Relaxed surfaces of OAl2Te2 (P-3m1)

Miller indices refer to the conventional cell with roughly a = 4.1 Å, c = 9.0 Å. A slab's termination, or an adsorbate's site, needn't be the most stable one. Unless it was free, the lattice is the bulk crystal's, which may come from another functional.

A (0001) slab (4 Al, 2 O and 4 Te atoms), relaxed in r2SCAN+rVV10:
10
Lattice="4.0935 0 0 -2.0467 3.5451 0 0 0 29.4052" pbc="T T F"
Te 2.047 1.182 7.138
Al 0 0 8.342
O 0 0 10.021
Al 0 0 11.7
Te 0 2.363 12.905
Te 2.047 1.182 16.5
Al 0 0 17.706
O 0 0 19.384
Al 0 0 21.063
Te 0 2.363 22.267
